Relaxed surfaces of YCu3Al2 (Cmmm)

Miller indices refer to the conventional cell with roughly a = 5.3 Å, b = 8.8 Å, c = 4.1 Å. A slab's termination, or an adsorbate's site, needn't be the most stable one. Unless it was free, the lattice is the bulk crystal's, which may come from another functional.

A (110) slab (4 Al, 6 Cu and 2 Y atoms), relaxed in r2SCAN with the first 6 atoms held:
12
Lattice="4.103 0 0 0 5.0975 0 0 0 22.7717" pbc="T T F"
Cu 0 0.039 6.664
Al 2.051 3.822 7.039
Cu 2.051 1.218 7.259
Cu 0 2.536 7.718
Y 0 0 9.379
Al 2.051 2.549 9.379
Cu 0 2.52 10.875
Al 2.051 1.213 11.642
Cu 2.051 3.766 11.61
Cu 0 5.013 12.344
Y 0 2.467 13.76
Al 2.051 4.944 13.899

A (110) slab with H added as an adsorbate (8 Al, 12 Cu, 1 H and 4 Y atoms), relaxed in r2SCAN with the first 12 atoms held:
25
Lattice="4.103 5.0975 0 -4.103 5.0975 0 0 0 22.7717" pbc="T T F"
Cu 0 0.039 6.664
Cu 0 5.136 6.664
Al -2.051 3.822 7.039
Al 2.051 3.822 7.039
Cu -2.051 6.315 7.259
Cu 2.051 6.315 7.259
Cu 0 2.536 7.718
Cu 0 7.634 7.718
Y 0 0 9.379
Al -2.051 2.549 9.379
Al 2.051 2.549 9.379
Y 0 5.098 9.379
Cu -0.003 2.525 10.908
Cu 0.003 7.622 10.908
Cu 2.051 3.739 11.647
Cu -2.052 3.761 11.586
Al -2.052 6.273 11.602
Al 2.051 6.291 11.665
Cu -0.011 4.978 12.372
Cu 0.01 10.076 12.372
Y 0.104 2.414 13.812
Y -0.107 7.512 13.812
Al -2.053 4.842 13.917
Al 2.05 4.925 13.923
H -2.055 6.478 14.681

A (110) slab with H added as an adsorbate (8 Al, 12 Cu, 1 H and 4 Y atoms), relaxed in r2SCAN with the first 12 atoms held:
25
Lattice="4.103 5.0975 0 -4.103 5.0975 0 0 0 22.7717" pbc="T T F"
Cu 0 0.039 6.664
Cu 0 5.136 6.664
Al -2.051 3.822 7.039
Al 2.051 3.822 7.039
Cu -2.051 6.315 7.259
Cu 2.051 6.315 7.259
Cu 0 2.536 7.718
Cu 0 7.634 7.718
Y 0 0 9.379
Al -2.051 2.549 9.379
Al 2.051 2.549 9.379
Y 0 5.098 9.379
Cu 0.001 2.514 10.909
Cu -0.001 7.612 10.909
Cu -2.051 3.767 11.604
Al -2.051 6.295 11.604
Al 2.051 6.289 11.65
Cu 2.051 3.746 11.653
Cu -0.021 4.993 12.371
Cu 0.021 10.091 12.371
Y -0.088 2.449 13.813
Y 0.088 7.547 13.813
Al 2.051 4.917 13.916
Al -2.051 5.013 13.917
H -2.051 3.416 14.729

A (110) slab with N added as an adsorbate (8 Al, 12 Cu, 1 N and 4 Y atoms), relaxed in r2SCAN with the first 12 atoms held:
25
Lattice="4.103 5.0975 0 -4.103 5.0975 0 0 0 22.7717" pbc="T T F"
Cu 0 0.039 6.664
Cu 0 5.136 6.664
Al -2.051 3.822 7.039
Al 2.051 3.822 7.039
Cu -2.051 6.315 7.259
Cu 2.051 6.315 7.259
Cu 0 2.536 7.718
Cu 0 7.634 7.718
Y 0 0 9.379
Al -2.051 2.549 9.379
Al 2.051 2.549 9.379
Y 0 5.098 9.379
Cu -0.014 2.531 10.969
Cu 0.015 7.628 10.97
Cu 2.052 3.784 11.534
Cu -2.051 3.851 11.535
Al 2.052 6.299 11.618
Al -2.051 6.363 11.681
Cu -0.001 5.061 12.376
Cu 0.001 10.157 12.377
Al 2.051 4.788 13.815
Y -0.187 2.52 13.936
Y 0.184 7.617 13.937
Al -2.052 4.979 13.952
N -2.053 3.291 14.636

A (110) slab with N added as an adsorbate (8 Al, 12 Cu, 1 N and 4 Y atoms), relaxed in r2SCAN with the first 12 atoms held:
25
Lattice="4.103 5.0975 0 -4.103 5.0975 0 0 0 22.7717" pbc="T T F"
Cu 0 0.039 6.664
Cu 0 5.136 6.664
Al -2.051 3.822 7.039
Al 2.051 3.822 7.039
Cu -2.051 6.315 7.259
Cu 2.051 6.315 7.259
Cu 0 2.536 7.718
Cu 0 7.634 7.718
Y 0 0 9.379
Al -2.051 2.549 9.379
Al 2.051 2.549 9.379
Y 0 5.098 9.379
Cu 0.003 2.528 10.951
Cu -0.003 7.626 10.951
Cu 2.052 3.767 11.604
Al -2.051 6.285 11.575
Al 2.051 6.32 11.611
Cu -2.051 3.783 11.654
Cu 0.013 4.982 12.356
Cu -0.013 10.079 12.356
Y 0.178 2.393 13.913
Al 2.051 5.054 13.871
Y -0.18 7.49 13.913
Al -2.052 4.9 13.956
N -2.053 6.642 14.515

A (110) slab with N added as an adsorbate (8 Al, 12 Cu, 1 N and 4 Y atoms), relaxed in r2SCAN with the first 12 atoms held:
25
Lattice="4.103 5.0975 0 -4.103 5.0975 0 0 0 22.7717" pbc="T T F"
Cu 0 0.039 6.664
Cu 0 5.136 6.664
Al -2.051 3.822 7.039
Al 2.051 3.822 7.039
Cu -2.051 6.315 7.259
Cu 2.051 6.315 7.259
Cu 0 2.536 7.718
Cu 0 7.634 7.718
Y 0 0 9.379
Al -2.051 2.549 9.379
Al 2.051 2.549 9.379
Y 0 5.098 9.379
Cu 0.001 2.538 10.903
Cu 0.001 7.583 10.929
Al -2.078 6.296 11.627
Al 2.08 6.296 11.628
Cu -2.072 3.732 11.676
Cu 2.074 3.734 11.673
Cu 0.001 5.005 12.136
Cu 0.002 10.064 12.36
Y 0.006 2.573 13.805
Y 0.005 7.386 13.837
Al -1.916 4.941 13.978
Al 1.926 4.941 13.975
N 0.005 4.969 14.223
